Relaxed structures from a DFT study of GaMe3 adsorbed on W(110), with half a layer of O in threefold hollows (2×1)

They can include metastable forms and reference structures, such as a clean host or a free molecule. Learned potentials proposed many of the starting structures, and made any amorphous part.

A slab (C3GaH9O8W64), relaxed in r2SCAN+rVV10 with the first 32 atoms held:
85
Lattice="10.9511 0 0 -3.6504 10.3248 0 0 0 29" pbc="T T F"
W 0.913 1.291 5
W 3.65 1.291 5
W 6.388 1.291 5
W 9.126 1.291 5
W 0 3.872 5
W 2.738 3.872 5
W 5.476 3.872 5
W 8.213 3.872 5
W -0.913 6.453 5
W 1.825 6.453 5
W 4.563 6.453 5
W 7.301 6.453 5
W -1.825 9.034 5
W 0.913 9.034 5
W 3.65 9.034 5
W 6.388 9.034 5
W 0 0 7.235
W 2.738 0 7.235
W 5.476 0 7.235
W 8.213 0 7.235
W -0.913 2.581 7.235
W 1.825 2.581 7.235
W 4.563 2.581 7.235
W 7.301 2.581 7.235
W -1.825 5.162 7.235
W 0.913 5.162 7.235
W 3.65 5.162 7.235
W 6.388 5.162 7.235
W -2.738 7.744 7.235
W 0 7.744 7.235
W 2.738 7.744 7.235
W 5.476 7.744 7.235
W 0.903 1.301 9.499
W 3.632 1.302 9.46
W 6.379 1.3 9.498
W 9.109 1.303 9.459
W -0.009 3.881 9.5
W 2.72 3.884 9.463
W 5.466 3.883 9.5
W 8.196 3.883 9.46
W -0.922 6.463 9.5
W 1.807 6.464 9.46
W 4.555 6.462 9.505
W 7.283 6.464 9.461
W -1.835 9.044 9.5
W 0.895 9.045 9.461
W 3.641 9.043 9.498
W 6.37 9.046 9.46
W 5.376 0.086 11.661
W 10.853 0.083 11.662
W 1.841 2.555 11.719
W 7.317 2.557 11.714
W 4.464 2.66 11.661
W 9.941 2.665 11.664
W 0.929 5.137 11.717
W 6.407 5.139 11.717
W 3.543 5.243 11.662
W 9.025 5.245 11.664
W 0.016 7.717 11.717
W 5.494 7.728 11.714
W 2.637 7.82 11.662
W 8.118 7.828 11.663
W -0.896 10.3 11.717
W 4.58 10.302 11.713
O 5.894 3.483 12.843
O 4.066 8.661 12.841
O 1.333 0.908 12.853
O 6.812 0.908 12.851
O 0.421 3.49 12.856
O -0.491 6.07 12.854
O 5.005 6.067 12.897
O -1.403 8.652 12.855
H 6.891 8.079 14.53
H 2.589 7.204 14.726
H 2.64 5.427 14.792
H 5.433 8.969 15.014
Ga 5.014 6.379 15.131
H 7.035 4.762 15.185
C 3.042 6.346 15.234
C 6.031 8.079 15.212
H 5.54 3.851 15.442
C 6.05 4.789 15.66
H 6.454 8.166 16.218
H 2.7 6.37 16.273
H 6.217 4.842 16.741

A slab (C3GaH9O8W64), relaxed in r2SCAN+rVV10 with the first 32 atoms held:
85
Lattice="10.9511 0 0 -3.6504 10.3248 0 0 0 29" pbc="T T F"
W 0.913 1.291 5
W 3.65 1.291 5
W 6.388 1.291 5
W 9.126 1.291 5
W 0 3.872 5
W 2.738 3.872 5
W 5.476 3.872 5
W 8.213 3.872 5
W -0.913 6.453 5
W 1.825 6.453 5
W 4.563 6.453 5
W 7.301 6.453 5
W -1.825 9.034 5
W 0.913 9.034 5
W 3.65 9.034 5
W 6.388 9.034 5
W 0 0 7.235
W 2.738 0 7.235
W 5.476 0 7.235
W 8.213 0 7.235
W -0.913 2.581 7.235
W 1.825 2.581 7.235
W 4.563 2.581 7.235
W 7.301 2.581 7.235
W -1.825 5.162 7.235
W 0.913 5.162 7.235
W 3.65 5.162 7.235
W 6.388 5.162 7.235
W -2.738 7.744 7.235
W 0 7.744 7.235
W 2.738 7.744 7.235
W 5.476 7.744 7.235
W 0.903 1.299 9.504
W 3.632 1.302 9.461
W 6.378 1.301 9.5
W 9.108 1.303 9.461
W -0.011 3.881 9.499
W 2.721 3.883 9.46
W 5.467 3.881 9.5
W 8.196 3.883 9.462
W -0.922 6.463 9.499
W 1.808 6.465 9.458
W 4.555 6.463 9.499
W 7.284 6.464 9.461
W -1.835 9.046 9.501
W 0.894 9.047 9.46
W 3.641 9.043 9.498
W 6.369 9.045 9.459
W 5.373 0.085 11.663
W 10.838 0.071 11.659
W 1.842 2.561 11.713
W 7.315 2.556 11.718
W 4.463 2.664 11.667
W 9.938 2.663 11.668
W 0.932 5.141 11.71
W 6.406 5.138 11.718
W 3.553 5.243 11.661
W 9.031 5.243 11.665
W 0.018 7.722 11.712
W 5.49 7.716 11.715
W 2.639 7.827 11.662
W 8.115 7.823 11.661
W -0.9 10.303 11.72
W 4.576 10.299 11.714
O 0.437 3.504 12.843
O -1.392 8.65 12.848
O 1.323 0.905 12.893
O 6.81 0.907 12.854
O 5.897 3.49 12.856
O -0.487 6.073 12.851
O 4.984 6.071 12.852
O 4.072 8.653 12.853
H 6.259 9.198 14.514
H 9.742 2.111 14.74
H 7.819 8.348 14.692
Ga 0.853 0.602 15.105
C 7.208 9.177 15.056
H -0.339 10.163 15.064
H 3.217 1.606 15.209
C -0.366 2.113 15.441
H 0.109 3.093 15.398
C 2.771 0.663 15.538
H 6.95 8.955 16.099
H 10.155 1.983 16.44
H 2.934 0.583 16.616

A slab (C3GaH9O8W64), relaxed in r2SCAN+rVV10 with the first 32 atoms held:
85
Lattice="10.9511 0 0 -3.6504 10.3248 0 0 0 29" pbc="T T F"
W 0.913 1.291 5
W 3.65 1.291 5
W 6.388 1.291 5
W 9.126 1.291 5
W 0 3.872 5
W 2.738 3.872 5
W 5.476 3.872 5
W 8.213 3.872 5
W -0.913 6.453 5
W 1.825 6.453 5
W 4.563 6.453 5
W 7.301 6.453 5
W -1.825 9.034 5
W 0.913 9.034 5
W 3.65 9.034 5
W 6.388 9.034 5
W 0 0 7.235
W 2.738 0 7.235
W 5.476 0 7.235
W 8.213 0 7.235
W -0.913 2.581 7.235
W 1.825 2.581 7.235
W 4.563 2.581 7.235
W 7.301 2.581 7.235
W -1.825 5.162 7.235
W 0.913 5.162 7.235
W 3.65 5.162 7.235
W 6.388 5.162 7.235
W -2.738 7.744 7.235
W 0 7.744 7.235
W 2.738 7.744 7.235
W 5.476 7.744 7.235
W 6.373 9.059 9.449
W 0.901 1.299 9.493
W 3.631 1.293 9.452
W 6.376 1.303 9.502
W 9.103 1.308 9.462
W -0.008 3.879 9.497
W 2.727 3.89 9.475
W 5.452 3.896 9.51
W 8.192 3.882 9.459
W -0.918 6.461 9.491
W 1.832 6.452 9.478
W 4.558 6.465 9.507
W 7.287 6.47 9.45
W -1.833 9.043 9.497
W 0.897 9.043 9.455
W 3.643 9.048 9.495
W 4.433 2.636 11.62
W 2.652 7.834 11.639
W 5.378 0.073 11.669
W 10.845 0.084 11.654
W 1.822 2.538 11.701
W 7.301 2.562 11.727
W 9.919 2.659 11.669
W 0.901 5.117 11.692
W 6.402 5.161 11.692
W 9.011 5.249 11.656
W 0.026 7.711 11.709
W 5.497 7.733 11.688
W 8.128 7.827 11.652
W -0.894 10.286 11.711
W 4.569 10.313 11.716
W 3.542 5.176 11.885
O 1.333 0.89 12.849
O -0.479 6.053 12.849
O 4.09 8.655 12.847
O 6.79 0.908 12.87
O 0.415 3.465 12.858
O 5.881 3.492 12.921
O 5.147 6.173 12.902
O -1.399 8.642 12.851
H 2.623 5.793 13.622
C 3.137 4.971 14.222
H 3.277 1.723 14.645
H 2.311 4.354 14.579
Ga 4.878 3.779 14.681
H 4.95 1.247 14.993
H 3.489 5.636 15.024
C 4.188 2.009 15.172
H 6.339 5.813 15.194
H 7.13 4.312 15.712
C 6.178 4.846 15.671
H 3.967 2.02 16.243
H 5.842 5.014 16.696

A slab (C3GaH9O8W64), relaxed in r2SCAN+rVV10 with the first 32 atoms held:
85
Lattice="10.9511 0 0 -3.6504 10.3248 0 0 0 29" pbc="T T F"
W 0.913 1.291 5
W 3.65 1.291 5
W 6.388 1.291 5
W 9.126 1.291 5
W 0 3.872 5
W 2.738 3.872 5
W 5.476 3.872 5
W 8.213 3.872 5
W -0.913 6.453 5
W 1.825 6.453 5
W 4.563 6.453 5
W 7.301 6.453 5
W -1.825 9.034 5
W 0.913 9.034 5
W 3.65 9.034 5
W 6.388 9.034 5
W 0 0 7.235
W 2.738 0 7.235
W 5.476 0 7.235
W 8.213 0 7.235
W -0.913 2.581 7.235
W 1.825 2.581 7.235
W 4.563 2.581 7.235
W 7.301 2.581 7.235
W -1.825 5.162 7.235
W 0.913 5.162 7.235
W 3.65 5.162 7.235
W 6.388 5.162 7.235
W -2.738 7.744 7.235
W 0 7.744 7.235
W 2.738 7.744 7.235
W 5.476 7.744 7.235
W 0.903 1.3 9.498
W 3.633 1.302 9.46
W 6.379 1.3 9.5
W 9.108 1.301 9.461
W -0.01 3.881 9.498
W 2.72 3.884 9.459
W 5.466 3.882 9.5
W 8.195 3.883 9.46
W -0.922 6.464 9.5
W 1.808 6.464 9.46
W 4.554 6.462 9.5
W 7.283 6.465 9.463
W -1.833 9.044 9.505
W 0.895 9.045 9.461
W 3.641 9.044 9.5
W 6.369 9.045 9.46
W 5.38 0.085 11.663
W 10.851 0.076 11.662
W 1.842 2.558 11.713
W 7.317 2.556 11.717
W 4.465 2.664 11.662
W 9.939 2.667 11.661
W 0.929 5.138 11.714
W 6.404 5.137 11.719
W 3.553 5.246 11.664
W 9.027 5.241 11.661
W 0.019 7.72 11.716
W 5.492 7.718 11.718
W 2.637 7.826 11.664
W 8.106 7.825 11.663
W -0.894 10.309 11.714
W 4.579 10.298 11.718
O 1.327 0.916 12.842
O -0.495 6.064 12.842
O 6.811 0.909 12.855
O 0.424 3.49 12.851
O 5.896 3.49 12.853
O 4.984 6.072 12.856
O -1.381 8.649 12.897
O 4.072 8.651 12.854
H 4.201 0.346 14.544
H 7.258 7.987 14.824
H 7.188 9.763 14.767
H 2.724 1.232 14.981
H 0.717 7.376 15.122
Ga -1.328 8.962 15.131
C 3.323 0.348 15.203
C 7.655 8.908 15.267
H -0.752 6.444 15.449
C -0.249 7.392 15.635
H 3.72 0.45 16.219
H 7.326 8.924 16.309
H -0.037 7.464 16.707

A slab (C3GaH9O8W64), relaxed in r2SCAN+rVV10 with the first 32 atoms held:
85
Lattice="10.9511 0 0 -3.6504 10.3248 0 0 0 29" pbc="T T F"
W 0.913 1.291 5
W 3.65 1.291 5
W 6.388 1.291 5
W 9.126 1.291 5
W 0 3.872 5
W 2.738 3.872 5
W 5.476 3.872 5
W 8.213 3.872 5
W -0.913 6.453 5
W 1.825 6.453 5
W 4.563 6.453 5
W 7.301 6.453 5
W -1.825 9.034 5
W 0.913 9.034 5
W 3.65 9.034 5
W 6.388 9.034 5
W 0 0 7.235
W 2.738 0 7.235
W 5.476 0 7.235
W 8.213 0 7.235
W -0.913 2.581 7.235
W 1.825 2.581 7.235
W 4.563 2.581 7.235
W 7.301 2.581 7.235
W -1.825 5.162 7.235
W 0.913 5.162 7.235
W 3.65 5.162 7.235
W 6.388 5.162 7.235
W -2.738 7.744 7.235
W 0 7.744 7.235
W 2.738 7.744 7.235
W 5.476 7.744 7.235
W 3.635 1.304 9.446
W 0.9 1.312 9.496
W 6.374 1.292 9.488
W 9.108 1.305 9.468
W -0.011 3.89 9.512
W 2.723 3.887 9.454
W 5.471 3.87 9.484
W 8.21 3.874 9.487
W -0.926 6.46 9.519
W 1.81 6.469 9.456
W 4.555 6.46 9.493
W 7.287 6.462 9.465
W -1.829 9.043 9.497
W 0.891 9.042 9.453
W 3.642 9.042 9.491
W 6.377 9.042 9.457
W 5.386 0.097 11.647
W 10.854 0.092 11.635
W 4.473 2.676 11.639
W 1.837 2.566 11.701
W 0.925 5.136 11.708
W 6.359 5.125 11.687
W 3.551 5.249 11.656
W 9.009 5.282 11.726
W 0.024 7.724 11.709
W 5.468 7.719 11.691
W 2.634 7.829 11.659
W 8.107 7.812 11.708
W -0.899 10.3 11.699
W 4.569 10.288 11.705
W 7.334 2.57 11.755
W 9.931 2.615 11.762
O 1.338 0.904 12.848
O 6.802 0.847 12.871
O 0.494 3.513 12.885
O 5.867 3.463 12.87
O -0.421 6.078 12.893
O 4.982 6.077 12.882
O 4.074 8.642 12.854
O -1.326 8.683 12.868
C 8.858 2.918 13.689
H 7.826 2.727 14.016
Ga 7.487 6.345 13.988
H 9.148 3.869 14.145
H 9.448 2.119 14.164
H 7.641 9.087 14.223
C 7.315 8.197 14.752
H 6.259 8.289 15.017
H 6.565 4.226 15.148
C 7.057 5.136 15.479
H 7.912 8.103 15.665
H 7.969 4.88 16.024
H 6.395 5.687 16.149

A slab (C3GaH9O8W64), relaxed in r2SCAN+rVV10 with the first 32 atoms held:
85
Lattice="10.9511 0 0 -3.6504 10.3248 0 0 0 29" pbc="T T F"
W 0.913 1.291 5
W 3.65 1.291 5
W 6.388 1.291 5
W 9.126 1.291 5
W 0 3.872 5
W 2.738 3.872 5
W 5.476 3.872 5
W 8.213 3.872 5
W -0.913 6.453 5
W 1.825 6.453 5
W 4.563 6.453 5
W 7.301 6.453 5
W -1.825 9.034 5
W 0.913 9.034 5
W 3.65 9.034 5
W 6.388 9.034 5
W 0 0 7.235
W 2.738 0 7.235
W 5.476 0 7.235
W 8.213 0 7.235
W -0.913 2.581 7.235
W 1.825 2.581 7.235
W 4.563 2.581 7.235
W 7.301 2.581 7.235
W -1.825 5.162 7.235
W 0.913 5.162 7.235
W 3.65 5.162 7.235
W 6.388 5.162 7.235
W -2.738 7.744 7.235
W 0 7.744 7.235
W 2.738 7.744 7.235
W 5.476 7.744 7.235
W 0.904 1.299 9.502
W 3.637 1.304 9.459
W 6.385 1.294 9.502
W 9.115 1.295 9.477
W -0.01 3.879 9.504
W 2.722 3.889 9.457
W 5.467 3.885 9.498
W 8.197 3.883 9.456
W -0.921 6.46 9.497
W 1.805 6.462 9.455
W 4.554 6.463 9.498
W 7.284 6.466 9.456
W -1.843 9.045 9.489
W 0.9 9.043 9.454
W 3.631 9.042 9.495
W 6.37 9.047 9.469
W 2.639 7.845 11.65
W 8.223 0.002 11.745
W 10.844 0.041 11.741
W 5.367 0.094 11.697
W 1.822 2.56 11.693
W 7.3 2.574 11.704
W 4.452 2.674 11.663
W 9.927 2.682 11.671
W 0.933 5.147 11.714
W 6.406 5.144 11.713
W 9.033 5.235 11.665
W 3.554 5.25 11.662
W 0.012 7.719 11.711
W 5.476 7.717 11.713
W 8.112 7.841 11.653
W -0.931 10.296 11.681
O 1.415 0.932 12.889
O 6.832 0.941 12.893
O 0.439 3.507 12.86
O 5.927 3.511 12.864
O -0.5 6.065 12.855
O 4.978 6.066 12.856
O -1.395 8.624 12.871
O 4.064 8.612 12.881
C 9.729 0.532 13.639
H 8.732 0.247 14.001
H 9.9 1.549 14.022
Ga 4.228 0.935 14.074
H 6.766 10.187 14.178
H 2.041 9.232 14.75
H 2.535 2.759 14.755
H 4.185 3.403 14.836
C 3.566 2.528 15.03
H 0.336 8.977 15.15
C 1.147 9.709 15.152
H 3.602 2.294 16.097
H 1.337 10.035 16.177

The free adsorbate (C3GaH9), relaxed in r2SCAN+rVV10:
13
C3GaH9
Ga -0.003 -0.01 -0.016
C 0.998 -1.657 0.34
H 1.071 -1.799 1.423
H 2.017 -1.609 -0.045
H 0.504 -2.54 -0.068
C -1.952 -0.051 -0.221
H -2.321 -1.03 -0.527
H -2.299 0.7 -0.933
H -2.414 0.187 0.742
C 0.951 1.699 -0.137
H 0.314 2.55 0.108
H 1.836 1.721 0.502
H 1.297 1.838 -1.166

A slab (C3GaH9O8W64), relaxed in rev-vdW-DF2 with the first 32 atoms held:
85
Lattice="10.9873 0 0 -3.6624 10.3589 0 0 0 29.0957" pbc="T T F"
W 0.916 1.295 5.017
W 3.662 1.295 5.017
W 6.409 1.295 5.017
W 9.156 1.295 5.017
W 0 3.885 5.017
W 2.747 3.885 5.017
W 5.494 3.885 5.017
W 8.24 3.885 5.017
W -0.916 6.474 5.017
W 1.831 6.474 5.017
W 4.578 6.474 5.017
W 7.325 6.474 5.017
W -1.831 9.064 5.017
W 0.916 9.064 5.017
W 3.662 9.064 5.017
W 6.409 9.064 5.017
W 0 0 7.259
W 2.747 0 7.259
W 5.494 0 7.259
W 8.24 0 7.259
W -0.916 2.59 7.259
W 1.831 2.59 7.259
W 4.578 2.59 7.259
W 7.325 2.59 7.259
W -1.831 5.179 7.259
W 0.916 5.179 7.259
W 3.662 5.179 7.259
W 6.409 5.179 7.259
W -2.747 7.77 7.259
W 0 7.77 7.259
W 2.747 7.77 7.259
W 5.494 7.77 7.259
W 0.905 1.305 9.529
W 3.643 1.307 9.489
W 6.398 1.305 9.527
W 9.138 1.308 9.488
W -0.01 3.894 9.529
W 2.728 3.898 9.491
W 5.483 3.896 9.529
W 8.222 3.897 9.489
W -0.926 6.484 9.529
W 1.812 6.487 9.488
W 4.569 6.484 9.533
W 7.306 6.487 9.489
W -1.842 9.074 9.529
W 0.897 9.077 9.49
W 3.651 9.074 9.527
W 6.391 9.077 9.488
W 5.389 0.092 11.699
W 10.884 0.089 11.7
W 1.841 2.569 11.75
W 7.335 2.571 11.745
W 4.474 2.676 11.698
W 9.969 2.68 11.701
W 0.927 5.159 11.749
W 6.42 5.162 11.748
W 3.552 5.269 11.7
W 9.05 5.269 11.701
W 0.01 7.748 11.748
W 5.505 7.755 11.743
W 2.642 7.853 11.699
W 8.138 7.86 11.7
W -0.905 10.339 11.748
W 4.589 10.341 11.744
O 1.339 0.916 12.898
O 6.836 0.916 12.896
O 0.424 3.506 12.9
O 5.916 3.501 12.889
O -0.491 6.094 12.898
O 5.021 6.093 12.938
O -1.405 8.685 12.9
O 4.083 8.693 12.887
H 6.917 8.083 14.648
H 2.609 7.271 14.83
H 2.627 5.478 14.893
H 5.453 8.997 15.126
H 7.037 4.754 15.325
C 3.034 6.396 15.349
Ga 5.022 6.404 15.29
C 6.059 8.107 15.344
H 5.511 3.847 15.52
C 6.038 4.773 15.786
H 2.677 6.425 16.39
H 6.488 8.215 16.353
H 6.182 4.788 16.879

A slab (C3GaH9O8W64), relaxed in vdW-DF2 with the first 32 atoms held:
85
Lattice="11.2424 0 0 -3.7475 10.5994 0 0 0 29.7714" pbc="T T F"
W 0.937 1.325 5.133
W 3.747 1.325 5.133
W 6.558 1.325 5.133
W 9.369 1.325 5.133
W 0 3.975 5.133
W 2.811 3.975 5.133
W 5.622 3.975 5.133
W 8.431 3.975 5.133
W -0.937 6.625 5.133
W 1.873 6.625 5.133
W 4.684 6.625 5.133
W 7.495 6.625 5.133
W -1.874 9.274 5.133
W 0.937 9.274 5.133
W 3.747 9.274 5.133
W 6.558 9.274 5.133
W 0 0 7.428
W 2.811 0 7.428
W 5.622 0 7.428
W 8.431 0 7.428
W -0.937 2.65 7.428
W 1.873 2.65 7.428
W 4.684 2.65 7.428
W 7.495 2.65 7.428
W -1.874 5.299 7.428
W 0.937 5.299 7.428
W 3.747 5.299 7.428
W 6.558 5.299 7.428
W -2.811 7.95 7.428
W 0 7.95 7.428
W 2.811 7.95 7.428
W 5.622 7.95 7.428
W 3.727 1.337 9.71
W 9.35 1.338 9.711
W 2.792 3.989 9.714
W 8.413 3.987 9.711
W 1.854 6.637 9.71
W 7.476 6.638 9.711
W 0.918 9.287 9.712
W 6.539 9.288 9.71
W 0.928 1.335 9.754
W 6.549 1.335 9.752
W -0.008 3.984 9.755
W 5.613 3.985 9.753
W -0.945 6.634 9.754
W 4.677 6.634 9.757
W -1.882 9.284 9.754
W 3.739 9.285 9.751
W 5.503 0.094 11.973
W 11.126 0.089 11.975
W 1.903 2.618 12.029
W 7.524 2.62 12.025
W 4.569 2.736 11.972
W 10.19 2.741 11.976
W 0.968 5.269 12.028
W 6.588 5.272 12.024
W 3.628 5.394 11.975
W 9.251 5.39 11.975
W 0.03 7.918 12.027
W 5.652 7.924 12.021
W 2.696 8.035 11.972
W 8.318 8.042 11.974
W -0.908 10.568 12.027
W 4.713 10.569 12.025
O 1.374 0.924 13.177
O 6.998 0.924 13.177
O 0.438 3.575 13.178
O 6.053 3.569 13.168
O -0.499 6.223 13.177
O 5.147 6.227 13.216
O -1.436 8.873 13.179
O 4.179 8.875 13.169
H 6.779 8.511 15.288
H 3.072 5.025 15.38
H 2.685 6.765 15.41
H 7.573 5.218 15.478
H 5.12 9.053 15.643
H 6.313 3.998 15.769
Ga 5.258 6.418 15.775
C 3.286 5.978 15.874
C 5.896 8.337 15.912
C 6.666 4.992 16.046
H 2.97 5.886 16.917
H 6.196 8.517 16.948
H 6.94 4.986 17.106

A slab (C3GaH9O8W64), relaxed in rev-vdW-DF2 with the first 32 atoms held:
85
Lattice="10.9873 0 0 -3.6624 10.3589 0 0 0 29.0957" pbc="T T F"
W 0.916 1.295 5.017
W 3.662 1.295 5.017
W 6.409 1.295 5.017
W 9.156 1.295 5.017
W 0 3.885 5.017
W 2.747 3.885 5.017
W 5.494 3.885 5.017
W 8.24 3.885 5.017
W -0.916 6.474 5.017
W 1.831 6.474 5.017
W 4.578 6.474 5.017
W 7.325 6.474 5.017
W -1.831 9.064 5.017
W 0.916 9.064 5.017
W 3.662 9.064 5.017
W 6.409 9.064 5.017
W 0 0 7.259
W 2.747 0 7.259
W 5.494 0 7.259
W 8.24 0 7.259
W -0.916 2.59 7.259
W 1.831 2.59 7.259
W 4.578 2.59 7.259
W 7.325 2.59 7.259
W -1.831 5.179 7.259
W 0.916 5.179 7.259
W 3.662 5.179 7.259
W 6.409 5.179 7.259
W -2.747 7.77 7.259
W 0 7.77 7.259
W 2.747 7.77 7.259
W 5.494 7.77 7.259
W 0.909 1.302 9.528
W 3.649 1.31 9.488
W 6.408 1.297 9.531
W 9.146 1.298 9.508
W -0.011 3.891 9.53
W 2.731 3.903 9.486
W 5.485 3.897 9.527
W 8.222 3.898 9.482
W -0.926 6.481 9.525
W 1.809 6.483 9.484
W 4.569 6.483 9.526
W 7.306 6.489 9.484
W -1.852 9.078 9.519
W 0.901 9.074 9.483
W 3.642 9.072 9.526
W 6.39 9.079 9.499
W 5.383 0.099 11.731
W 1.822 2.57 11.725
W 7.323 2.583 11.737
W 4.462 2.684 11.702
W 9.96 2.706 11.695
W 0.93 5.169 11.747
W 6.421 5.162 11.744
W 3.56 5.272 11.698
W 9.057 5.262 11.701
W 0.005 7.749 11.742
W 5.487 7.744 11.744
W 2.641 7.875 11.688
W 8.134 7.873 11.689
W -0.938 10.337 11.719
W 8.251 0.004 11.788
W 10.874 0.044 11.787
O 1.415 0.941 12.937
O 6.854 0.946 12.941
O 0.437 3.517 12.902
O 5.95 3.525 12.907
O -0.5 6.09 12.9
O 4.997 6.087 12.899
O 4.072 8.637 12.925
O -1.397 8.658 12.916
C 9.758 0.432 13.717
H 8.745 0.165 14.073
Ga 4.243 0.924 14.149
H 9.968 1.435 14.127
H 6.759 10.063 14.226
H 4.129 3.454 14.811
H 2.522 2.679 14.94
H 2.094 9.308 14.901
C 3.599 2.542 15.113
H 0.363 8.91 15.098
C 1.12 9.697 15.227
H 3.772 2.362 16.185
H 1.173 9.99 16.285

A slab (C3GaH9O8W64), relaxed in vdW-DF2 with the first 32 atoms held:
85
Lattice="11.2424 0 0 -3.7475 10.5994 0 0 0 29.7714" pbc="T T F"
W 0.937 1.325 5.133
W 3.747 1.325 5.133
W 6.558 1.325 5.133
W 9.369 1.325 5.133
W 0 3.975 5.133
W 2.811 3.975 5.133
W 5.622 3.975 5.133
W 8.431 3.975 5.133
W -0.937 6.625 5.133
W 1.873 6.625 5.133
W 4.684 6.625 5.133
W 7.495 6.625 5.133
W -1.874 9.274 5.133
W 0.937 9.274 5.133
W 3.747 9.274 5.133
W 6.558 9.274 5.133
W 0 0 7.428
W 2.811 0 7.428
W 5.622 0 7.428
W 8.431 0 7.428
W -0.937 2.65 7.428
W 1.873 2.65 7.428
W 4.684 2.65 7.428
W 7.495 2.65 7.428
W -1.874 5.299 7.428
W 0.937 5.299 7.428
W 3.747 5.299 7.428
W 6.558 5.299 7.428
W -2.811 7.95 7.428
W 0 7.95 7.428
W 2.811 7.95 7.428
W 5.622 7.95 7.428
W 3.736 1.337 9.711
W 9.364 1.327 9.733
W -0.009 3.984 9.75
W 2.793 3.995 9.703
W 8.411 3.989 9.7
W -0.946 6.632 9.749
W 1.852 6.633 9.704
W 4.678 6.632 9.75
W 7.476 6.636 9.707
W -1.897 9.293 9.748
W 0.922 9.286 9.707
W 6.541 9.291 9.723
W 0.939 1.332 9.754
W 6.567 1.327 9.752
W 5.614 3.984 9.753
W 3.73 9.286 9.753
W 5.495 0.084 12.009
W 1.886 2.618 12.002
W 7.513 2.624 12.013
W 4.563 2.747 11.959
W 10.188 2.783 11.95
W 0.971 5.281 12.024
W 6.593 5.27 12.025
W 3.633 5.386 11.972
W 9.26 5.38 11.976
W 0.016 7.918 12.018
W 5.629 7.907 12.018
W 2.687 8.047 11.96
W 8.31 8.063 11.96
W -0.926 10.579 12.019
W 11.113 0.035 12.097
W 4.715 10.589 12.066
O 1.457 0.965 13.227
O 7.021 0.951 13.226
O 0.452 3.584 13.175
O 6.077 3.586 13.179
O -0.513 6.218 13.179
O 5.117 6.211 13.177
O -1.43 8.843 13.203
O 4.16 8.818 13.194
C 10.055 0.3 14.15
H 9.027 0.101 14.468
Ga 4.443 0.63 14.646
H 10.334 1.274 14.557
H 6.917 10.124 14.632
H 2.8 2.555 15.312
H 2.353 9.324 15.345
H 4.484 3.121 15.412
H 0.667 8.779 15.51
C 3.811 2.287 15.619
C 1.355 9.61 15.679
H 3.821 2.07 16.689
H 1.375 9.862 16.741
